Relaxed point defects in Cs2N3I (P4/mbm)

Each is one defect in a periodic cell, named by the atoms that it adds and removes. Nearby atoms may have rearranged, and its site needn't be the most stable one. Unless it was free, the lattice is the bulk crystal's, which may come from another functional.

C in place of one N atom (CCs16I8N23, charge -1), loosely relaxed in r2SCAN+rVV10:
48
Lattice="6.4714 6.4714 -8.374 6.4714 -6.4714 -8.374 -6.4714 6.4714 -8.374" pbc="T T T"
N 6.471 3.237 -20.935
N 7.302 4.084 -20.935
N 4.037 5.596 -20.935
Cs 3.276 3.232 -18.918
Cs 9.666 3.241 -18.918
I 3.23 0.001 -16.747
I 9.704 0.006 -16.748
I 6.469 3.24 -16.748
I 3.238 6.472 -16.747
Cs 6.467 0.045 -14.578
Cs 6.477 6.43 -14.578
Cs 3.195 9.712 -14.579
Cs -0.016 0.118 -14.527
Cs 3.109 3.256 -14.522
Cs 0.018 6.352 -14.523
N 7.31 -2.396 -12.562
N 4.155 -0.917 -12.56
N 3.317 -0.076 -12.561
N 9.672 -0.036 -12.561
N 2.481 0.762 -12.561
N 8.834 0.803 -12.562
N -0.871 2.354 -12.563
N 5.625 2.406 -12.561
C 0 3.238 -12.56
N 6.472 3.236 -12.561
N 0.871 4.122 -12.556
N 7.319 4.066 -12.56
N -2.478 5.713 -12.56
N 4.111 5.67 -12.559
N 3.273 6.509 -12.56
N 2.437 7.348 -12.561
N -0.83 8.862 -12.562
Cs -0.014 0.12 -10.595
Cs -3.109 3.217 -10.597
Cs 3.114 3.256 -10.597
Cs 0.016 6.356 -10.597
Cs 6.469 0.043 -10.544
Cs 6.476 6.43 -10.544
I 6.472 -3.234 -8.511
I 3.237 -0.002 -8.374
I 6.469 3.232 -8.374
I 0.002 3.239 -8.234
Cs 3.277 3.232 -6.204
Cs 3.359 -3.254 -6.149
N 3.157 0.079 -4.187
N 2.318 0.918 -4.188
N -0.837 2.398 -4.188
N 0.001 3.237 -4.188

C in place of one N atom (CCs16I8N23, charge +1, atomic moments summing to 1.4 μB), loosely relaxed in r2SCAN+rVV10:
48
Lattice="6.4714 6.4714 -8.374 6.4714 -6.4714 -8.374 -6.4714 6.4714 -8.374" pbc="T T T"
Cs 6.497 6.368 -23
N 6.585 3.264 -20.934
N 7.466 4.061 -20.933
N 4.161 5.664 -20.933
N 3.33 6.511 -20.934
Cs 3.246 3.216 -18.936
Cs 6.495 6.366 -18.866
Cs 9.707 3.03 -18.848
I 3.3 6.405 -16.751
I 0.038 3.203 -16.715
I 6.489 3.217 -16.746
I 0.018 9.687 -16.748
I 3.285 -0.048 -16.648
Cs 6.677 0.002 -14.649
Cs 3.34 3.213 -14.628
Cs -0.068 6.506 -14.598
Cs 3.235 9.501 -14.648
N 6.44 -3.201 -12.561
N 7.273 -2.357 -12.561
N 4.257 -1.021 -12.563
N 3.474 -0.231 -12.572
N 8.97 0.886 -12.561
N 1.355 1.885 -12.554
N 5.65 2.244 -12.562
C 0.485 2.754 -12.557
N -0.869 3.111 -12.561
N 6.447 3.125 -12.561
N 7.241 4.003 -12.561
N 0.12 4.104 -12.561
N 4.045 5.547 -12.56
N -2.497 5.734 -12.56
N 3.198 6.378 -12.561
N 2.351 7.209 -12.561
N -0.764 8.94 -12.56
Cs 6.673 0.002 -10.474
Cs 3.343 3.214 -10.492
Cs -3.268 3.304 -10.524
Cs -0.066 6.506 -10.524
I 3.287 -0.049 -8.473
I 0.034 3.201 -8.41
I 3.302 6.409 -8.368
Cs 3.202 -3.167 -6.222
Cs 0.019 -0.009 -6.184
Cs 3.247 3.217 -6.183
N 3.137 0.1 -4.187
N 2.298 0.94 -4.188
N -0.873 2.436 -4.188
Cs 0.021 -0.009 -2.19

C in place of one N atom (CCs16I8N23, charge +3), relaxed in r2SCAN+rVV10:
48
Lattice="6.4714 6.4714 -8.374 6.4714 -6.4714 -8.374 -6.4714 6.4714 -8.374" pbc="T T T"
Cs 6.523 6.316 -22.989
N 7.406 4.008 -20.934
N 4.154 5.667 -20.933
N 3.326 6.515 -20.934
Cs 3.214 3.217 -18.908
Cs 6.516 6.312 -18.876
Cs 9.737 3.049 -18.831
Cs 3.096 9.741 -18.833
I 3.307 6.409 -16.757
I 0.014 9.697 -16.758
I 3.287 -0.047 -16.657
I 6.484 3.226 -16.737
I 0.026 3.211 -16.524
Cs 6.667 -0.025 -14.657
Cs 9.566 3.27 -14.667
Cs -0.031 6.613 -14.684
Cs 3.264 9.521 -14.664
Cs 3.398 3.19 -14.639
N 6.45 -3.221 -12.562
N 7.285 -2.38 -12.562
N 4.256 -1.019 -12.562
N 3.478 -0.225 -12.566
N 8.969 0.893 -12.561
N 1.333 1.939 -12.552
N 5.669 2.291 -12.562
C 0.475 2.79 -12.555
N 6.471 3.167 -12.562
N -0.905 3.25 -12.568
N 7.271 4.04 -12.562
N -2.382 5.618 -12.56
N 4.013 5.559 -12.561
N 3.171 6.393 -12.561
N -3.219 6.458 -12.56
N 2.326 7.227 -12.562
N -0.807 8.87 -12.561
N 0.064 9.675 -12.561
N -0.02 4.148 -12.548
Cs 6.663 -0.026 -10.466
Cs 3.403 3.19 -10.482
Cs -0.023 6.622 -10.436
I 0.023 3.218 -8.598
I 3.286 -0.05 -8.466
I 3.316 6.408 -8.365
Cs 0.023 0.037 -6.215
Cs 3.215 3.216 -6.213
N 2.415 0.825 -4.187
N -0.865 2.417 -4.189
Cs 0.026 0.037 -2.16

C in place of one N atom (CCs16I8N23, charge -3), relaxed in r2SCAN+rVV10:
48
Lattice="6.4714 6.4714 -8.374 6.4714 -6.4714 -8.374 -6.4714 6.4714 -8.374" pbc="T T T"
Cs 6.155 6.551 -22.793
N 7.308 4.069 -20.943
N 3.991 5.64 -20.775
Cs 6.208 6.586 -19.058
Cs 3.341 9.463 -19.055
Cs 3.292 3.502 -19.001
I 3.228 0.019 -16.726
I 6.465 3.243 -16.748
I 3.237 6.483 -16.463
Cs 6.795 0.066 -14.483
Cs 3.091 3.204 -14.497
Cs -0.048 6.343 -14.51
Cs 9.762 2.956 -14.426
N 9.523 -0.142 -12.987
N 4.187 -0.886 -12.583
N 3.318 -0.078 -12.583
N 2.449 0.726 -12.575
N -0.755 2.503 -12.598
C 0.119 3.376 -12.57
N 7.298 4.097 -12.554
N -2.528 5.717 -12.597
N 2.431 7.367 -12.552
N -0.793 8.819 -12.565
N 0.022 9.679 -12.567
N 7.179 -2.51 -12.514
N 5.563 2.483 -12.54
N 6.429 3.29 -12.547
N 0.998 4.255 -12.541
N 4.109 5.694 -12.543
N 3.269 6.529 -12.548
N 8.818 0.809 -12.439
Cs 3.195 -3.128 -10.559
Cs 6.725 0.073 -10.634
Cs 3.085 3.188 -10.596
Cs -0.076 6.345 -10.606
I 3.244 6.512 -8.712
I 6.458 -3.235 -8.506
I 3.236 0.009 -8.353
I 6.459 3.244 -8.369
I -0.015 3.237 -8.233
Cs 0.054 -0.025 -6.193
Cs -3.278 3.31 -6.2
Cs 3.273 3.604 -6.098
N 3.131 0.106 -4.205
N 2.315 0.969 -4.187
N -0.974 2.292 -4.188
N -0.13 3.129 -4.163
Cs 0.077 -0.022 -2.175

C in place of one N atom (CCs16I8N23, charge -2, atomic moments summing to 0.5 μB), loosely relaxed in r2SCAN+rVV10:
48
Lattice="6.4714 6.4714 -8.374 6.4714 -6.4714 -8.374 -6.4714 6.4714 -8.374" pbc="T T T"
Cs 6.299 6.574 -22.857
N 7.286 4.091 -20.936
N 4.021 5.619 -20.855
Cs 6.319 6.605 -19.003
Cs 3.351 9.576 -19.007
Cs 3.276 3.38 -18.947
I 3.232 0.017 -16.74
I 6.46 3.244 -16.747
I 3.232 6.485 -16.564
Cs 6.625 0.051 -14.54
Cs 9.787 3.093 -14.486
Cs 3.097 3.227 -14.521
Cs -0.028 6.356 -14.525
N 9.569 -0.109 -12.875
N 4.181 -0.883 -12.571
N 3.314 -0.072 -12.57
N 2.448 0.734 -12.565
N -0.804 2.455 -12.588
C 0.071 3.331 -12.568
N 6.446 3.265 -12.551
N 7.31 4.078 -12.557
N -2.523 5.712 -12.583
N 3.265 6.524 -12.55
N 2.427 7.362 -12.553
N -0.818 8.842 -12.558
N -0.002 9.702 -12.56
N 7.221 -2.463 -12.524
N 8.818 0.82 -12.508
N 5.582 2.453 -12.547
N 0.949 4.209 -12.547
N 4.104 5.688 -12.547
Cs 6.6 0.063 -10.578
Cs 3.1 3.226 -10.581
Cs -0.037 6.359 -10.592
Cs 3.188 -3.167 -10.547
I 3.24 6.504 -8.561
I 6.461 -3.228 -8.501
I 3.236 0.016 -8.366
I 6.46 3.242 -8.371
I -0.012 3.25 -8.234
Cs 0.032 -0.028 -6.201
Cs -3.285 3.289 -6.203
Cs 3.261 3.424 -6.156
N 3.137 0.102 -4.197
N 2.321 0.965 -4.186
N -0.93 2.335 -4.189
N -0.089 3.173 -4.169
Cs 0.041 -0.026 -2.168

C in place of one N atom (CCs16I8N23, charge +2, atomic moments summing to 0.7 μB), loosely relaxed in r2SCAN+rVV10:
48
Lattice="6.4714 6.4714 -8.374 6.4714 -6.4714 -8.374 -6.4714 6.4714 -8.374" pbc="T T T"
Cs 6.46 6.142 -23.094
N 6.581 3.25 -20.93
N 7.501 4.002 -20.928
N 4.172 5.604 -20.932
N 3.373 6.481 -20.933
Cs 3.203 3.19 -18.904
Cs 3.16 9.724 -18.889
Cs 9.768 3.038 -18.828
Cs 6.461 6.152 -18.774
I 6.524 3.222 -16.657
I 3.3 6.386 -16.722
I 3.288 -0.069 -16.621
I 0.051 3.187 -16.431
Cs -0.06 6.754 -14.75
Cs 3.295 9.51 -14.662
Cs 6.71 -0.075 -14.632
Cs 3.429 3.183 -14.608
Cs 9.621 3.254 -14.605
N 6.456 -3.229 -12.56
N 7.297 -2.392 -12.56
N 4.25 -0.988 -12.555
N 3.561 -0.116 -12.574
N 9.045 0.887 -12.559
N 1.173 1.623 -12.57
N 5.693 2.189 -12.558
C 0.501 2.575 -12.577
N 6.449 3.106 -12.558
N -0.431 3.545 -12.594
N 7.204 4.018 -12.557
N -0.1 4.704 -12.553
N -2.626 5.543 -12.56
N 3.97 5.531 -12.559
N 3.144 6.383 -12.56
N 2.318 7.235 -12.561
N -0.81 8.974 -12.559
Cs 6.709 -0.077 -10.486
Cs 3.421 3.186 -10.511
Cs -0.056 6.746 -10.374
I 0.045 3.191 -8.672
I 3.292 -0.072 -8.495
I 6.525 3.205 -8.465
I 3.301 6.388 -8.395
Cs 0.019 0.018 -6.183
Cs 3.204 3.191 -6.216
N 3.109 0 -4.185
N 2.36 0.92 -4.185
N -0.862 2.414 -4.186
Cs 0.018 0.018 -2.19

C in place of one N atom (CCs40I20N59, atomic moments summing to 0.7 μB), relaxed in r2SCAN+rVV10:
120
Lattice="6.4714 12.9429 -8.374 6.4714 12.9429 8.374 12.9429 -6.4714 -8.374" pbc="T T T"
N 17.012 5.629 -12.56
N 16.174 6.467 -12.561
N 15.335 7.306 -12.562
N 18.547 8.833 -12.562
C 19.415 9.707 -12.56
N 20.283 10.58 -12.557
Cs 12.945 6.47 -10.55
Cs 16.17 9.714 -10.556
Cs 19.407 12.954 -10.554
Cs 16.177 3.238 -10.55
I 12.942 -3.238 -8.372
I 12.939 3.238 -8.374
I 9.708 6.47 -8.374
I 16.18 6.474 -8.374
I 12.941 9.706 -8.375
I 19.415 9.706 -8.376
I 9.709 12.94 -8.375
I 16.176 12.947 -8.373
I 19.41 16.181 -8.373
Cs 9.698 -3.231 -6.191
Cs 12.937 0.009 -6.192
Cs 9.705 3.238 -6.198
Cs 16.179 3.234 -6.198
Cs 6.473 6.472 -6.198
Cs 12.943 6.47 -6.198
Cs 9.709 9.703 -6.198
Cs 16.179 9.707 -6.198
Cs 6.477 12.932 -6.191
Cs 12.944 12.942 -6.198
Cs 19.415 12.943 -6.197
Cs 9.716 16.172 -6.192
Cs 16.179 16.179 -6.197
Cs 22.649 16.181 -6.198
Cs 19.416 19.413 -6.198
N 6.47 -3.235 -4.187
N 7.308 -2.397 -4.186
N 10.527 -0.821 -4.186
N 9.688 0.017 -4.187
N 15.345 0.842 -4.188
N 8.849 0.855 -4.188
N 5.632 2.399 -4.187
N 12.103 2.398 -4.187
N 6.47 3.238 -4.187
N 12.942 3.237 -4.187
N 7.308 4.076 -4.187
N 13.78 4.075 -4.187
N 4.075 5.635 -4.186
N 10.546 5.634 -4.186
N 17.017 5.632 -4.186
N 3.236 6.472 -4.187
N 9.707 6.471 -4.187
N 16.178 6.47 -4.187
N 8.868 7.309 -4.187
N 15.34 7.308 -4.188
N 5.634 8.869 -4.187
N 12.106 8.867 -4.187
N 18.576 8.868 -4.187
N 6.473 9.707 -4.187
N 12.944 9.705 -4.187
N 19.414 9.707 -4.187
N 7.312 10.545 -4.187
N 13.782 10.544 -4.187
N 20.253 10.545 -4.187
N 10.565 12.086 -4.186
N 17.018 12.105 -4.187
N 9.727 12.925 -4.187
N 16.179 12.943 -4.187
N 8.888 13.763 -4.187
N 15.34 13.781 -4.188
N 21.811 13.781 -4.188
N 12.106 15.339 -4.188
N 18.575 15.341 -4.187
N 12.944 16.178 -4.187
N 19.413 16.179 -4.187
N 13.782 17.017 -4.187
N 20.252 17.018 -4.187
N 10.551 18.58 -4.185
N 17.017 18.577 -4.186
N 16.179 19.414 -4.187
N 15.339 20.252 -4.187
N 18.575 21.812 -4.187
Cs 6.468 0.002 -2.175
Cs 3.237 3.236 -2.176
Cs 9.705 3.238 -2.176
Cs 16.178 3.235 -2.175
Cs 6.472 6.473 -2.176
Cs 12.943 6.471 -2.176
Cs 9.708 9.704 -2.176
Cs 16.177 9.708 -2.177
Cs 6.477 12.933 -2.182
Cs 12.944 12.942 -2.176
Cs 19.413 12.943 -2.176
Cs 9.718 16.173 -2.181
Cs 16.179 16.18 -2.177
Cs 12.942 19.416 -2.176
Cs 16.177 22.649 -2.176
I 6.475 3.237 0
I 3.235 6.469 -0.003
I 9.707 6.47 0
I 16.18 6.474 -0.001
I 6.473 9.706 0.001
I 12.941 9.706 0.001
I 9.709 12.94 0.001
I 16.176 12.947 -0.001
I 12.947 16.18 0
I 9.707 19.412 0.003
I 12.945 22.649 0
Cs 6.471 6.473 2.176
Cs 9.706 9.705 2.176
Cs 6.471 12.941 2.177
Cs 12.94 12.944 2.176
Cs 9.71 16.178 2.177
N 3.241 6.475 4.188
N 5.634 8.868 4.187
N 6.472 9.706 4.187
N 7.311 10.545 4.187
N 10.545 12.105 4.187
N 9.707 12.943 4.187
N 8.868 13.781 4.186
Cs 6.471 12.941 6.197
